Relaxed point defects in Al8SbAs7 (F-43m)

Each is one defect in a periodic cell, named by the atoms that it adds and removes. Nearby atoms may have rearranged, and its site needn't be the most stable one. Unless it was free, the lattice is the bulk crystal's, which may come from another functional.

One Al vacancy (Al31As28Sb4), relaxed in r2SCAN:
63
Lattice="0 11.4845 0 -11.4845 0 0 -11.4845 11.4845 11.4845" pbc="T T T"
As -2.89 2.874 0.009
Sb -5.765 5.719 0.004
As -8.61 8.594 0.009
As -2.792 8.693 0.019
Sb -11.074 0.41 0.41
Al -4.336 1.416 1.416
Al -7.337 4.148 1.445
Al -10.069 7.148 1.416
Al -12.929 4.29 1.451
Al -4.228 7.257 1.485
Al -7.194 10.04 1.451
Al -12.85 10.119 1.524
As -11.524 2.739 2.739
As -8.746 11.445 2.739
As -5.781 2.846 2.846
As -8.638 5.703 2.846
As -2.894 5.736 2.874
As -11.476 8.594 2.874
As -5.749 8.591 2.874
As -2.89 11.493 2.874
Al -10.04 4.148 4.148
Al -7.337 12.93 4.148
Al -12.998 7.231 4.248
Al -4.254 9.971 4.248
Al -4.346 4.292 4.292
Al -7.192 7.138 4.292
Al -10.033 10.04 4.29
Al -12.929 12.936 4.29
Sb -11.48 5.719 5.719
As -5.75 5.734 5.734
As -8.61 8.591 5.736
As -11.495 11.474 5.716
Sb -5.765 11.489 5.719
As -8.638 14.331 5.703
As -14.378 14.359 5.736
As -14.347 8.622 5.771
Al -10.069 12.901 7.148
Al -7.192 15.777 7.138
Al -15.799 7.17 7.17
Al -7.237 9.971 7.231
Al -12.895 10.074 7.197
Al -12.998 15.732 7.231
Al -10 7.257 7.257
Al -15.712 12.969 7.257
As -17.198 8.622 8.622
As -8.61 11.493 8.594
As -17.234 14.359 8.591
As -11.476 14.359 8.594
As -8.61 17.22 8.591
As -14.347 17.256 8.622
As -11.466 8.693 8.693
As -14.276 11.504 8.693
Al -18.679 12.936 10.04
Al -15.738 15.732 9.971
Al -21.518 15.775 10.04
Al -18.721 18.715 9.971
Al -21.445 10.119 10.119
Al -15.772 10.074 10.074
Al -12.85 13.008 10.119
Al -12.895 18.682 10.074
As -20.23 14.223 11.445
As -17.253 11.474 11.474
As -11.495 17.2 11.474
